Relaxed structures: I41/amd Sn(110) on I41/amd Mo2N(100)

5 cells of Sn(110) on 2 of Mo2N(100), with [1-10] along [010]; the film is strained by +3.1% and −0.6% in the plane and −0.9% along its normal. The learned potential PET-MAD placed the film on the substrate, for up to three pairs of terminations. DFT then relaxed up to 6 Å on each side of the interface, with the rest of the substrate held and the rest of the film rigid, and the same atoms of each slab alone.

The interface (Mo48N24Sn30), relaxed in r2SCAN+rVV10:
102
Lattice="-8.5105 0 0 -4.2552 -7.9133 0 0 0 38.4" pbc="T T F"
N -10.639 -7.761 7.468
N -6.383 -7.761 7.468
N -8.511 -2.146 7.467
N -4.256 -2.146 7.467
Mo -6.382 -1.94 7.759
Mo -2.127 -1.94 7.759
Mo -8.512 -0.049 7.762
Mo -4.257 -0.049 7.762
Mo -10.639 -5.778 7.867
Mo -6.383 -5.778 7.867
Mo -8.508 -4.122 7.866
Mo -4.253 -4.122 7.866
Mo -8.514 -1.908 9.72
Mo -4.259 -1.908 9.72
Mo -6.379 -0.078 9.716
Mo -2.124 -0.078 9.716
Mo -8.51 -6.163 9.859
Mo -4.255 -6.163 9.859
N -10.639 -5.869 9.853
N -6.384 -5.869 9.853
N -8.51 -4.031 9.851
N -4.255 -4.031 9.851
Mo -6.38 -3.735 9.855
Mo -2.125 -3.735 9.855
N -8.517 -1.959 11.868
N -4.261 -1.959 11.868
N -6.385 -0.022 11.867
N -2.13 -0.022 11.867
Mo -8.508 -7.783 11.96
Mo -4.253 -7.783 11.96
Mo -10.639 -5.835 11.955
Mo -6.384 -5.835 11.955
Mo -8.509 -4.058 11.956
Mo -4.254 -4.058 11.956
Mo -6.384 -2.108 11.96
Mo -2.128 -2.108 11.96
Mo -8.511 -6.057 14.046
N -6.385 -5.93 14.023
N -4.246 -3.976 14.035
Mo -2.125 -3.843 14.048
Mo -8.507 -1.906 14.028
Mo -4.259 -1.901 14.031
Mo -6.387 -0.083 14.033
Mo -2.119 -0.094 14.03
Mo -4.251 -6.055 14.079
N -10.639 -5.925 14.053
N -8.507 -3.975 14.06
Mo -6.384 -3.849 14.08
Mo -8.514 -7.761 16.188
Mo -4.266 -7.748 16.19
Mo -10.657 -5.883 16.216
Mo -6.364 -5.862 16.189
Mo -8.491 -4.004 16.215
Mo -4.272 -4.019 16.202
Mo -6.374 -2.144 16.192
Mo -2.117 -2.125 16.197
N -8.492 -1.913 16.2
N -4.252 -1.924 16.189
N -6.394 -0.061 16.192
N -2.13 -0.047 16.193
Mo -10.651 -7.891 18.245
Mo -8.537 -6.073 18.202
N -6.423 -6 18.226
Mo -4.279 -5.992 18.223
Mo -6.361 -3.924 18.25
Mo -2.1 -3.813 18.229
Mo -8.482 -1.999 18.248
N -10.659 -5.856 18.333
N -4.211 -3.928 18.268
Mo -4.224 -1.877 18.263
Mo -2.173 -0.145 18.284
N -8.489 -4.035 18.356
Sn -4.305 -7.85 20.306
Sn -8.54 -7.714 20.429
Sn -6.309 -2.068 20.36
Sn -2.074 -2.227 20.494
Sn -5.484 -5.025 20.88
Sn -7.741 -5.754 22.7
Sn -3.435 -4.315 22.866
Sn -7.577 -2.649 22.999
Sn -11.995 -7.397 23.062
Sn -3.312 -1.192 23.054
Sn -5.806 -6.976 24.756
Sn -9.865 -5.384 24.891
Sn -5.58 -3.852 24.903
Sn -5.637 -0.691 24.878
Sn -1.328 -2.258 25.016
Sn -7.805 -7.592 26.929
Sn -3.55 -6.009 26.929
Sn -7.805 -4.427 26.929
Sn -3.55 -2.844 26.929
Sn -7.805 -1.261 26.929
Sn -9.932 -6.809 29.04
Sn -5.676 -5.226 29.04
Sn -9.932 -3.644 29.04
Sn -5.676 -2.061 29.04
Sn -1.421 -0.478 29.04
Sn -12.059 -7.597 30.974
Sn -7.803 -6.014 30.974
Sn -3.548 -4.431 30.974
Sn -7.803 -2.849 30.974
Sn -3.548 -1.266 30.974

The strained slab of I41/amd Sn(110) alone (Sn30), relaxed in r2SCAN+rVV10:
30
Lattice="-8.5105 0 0 -4.2552 -7.9133 0 0 0 24" pbc="T T F"
Sn -9.694 -7.107 6.851
Sn -5.438 -5.524 6.853
Sn -9.692 -3.942 6.852
Sn -5.439 -2.359 6.852
Sn -1.182 -0.777 6.854
Sn -11.998 -7.355 8.762
Sn -7.745 -5.773 8.761
Sn -3.489 -4.19 8.761
Sn -7.744 -2.607 8.762
Sn -3.49 -1.025 8.761
Sn -5.593 -6.79 10.977
Sn -9.849 -5.207 10.977
Sn -5.593 -3.625 10.977
Sn -1.338 -2.042 10.977
Sn -5.594 -0.459 10.977
Sn -7.779 -7.428 13.004
Sn -3.523 -5.846 13.004
Sn -7.779 -4.263 13.004
Sn -3.523 -2.68 13.004
Sn -7.779 -1.098 13.004
Sn -9.905 -6.646 15.115
Sn -5.65 -5.063 15.115
Sn -9.905 -3.48 15.115
Sn -5.65 -1.898 15.115
Sn -1.395 -0.315 15.115
Sn -12.032 -7.433 17.049
Sn -7.777 -5.851 17.049
Sn -3.522 -4.268 17.049
Sn -7.777 -2.685 17.049
Sn -3.522 -1.103 17.049
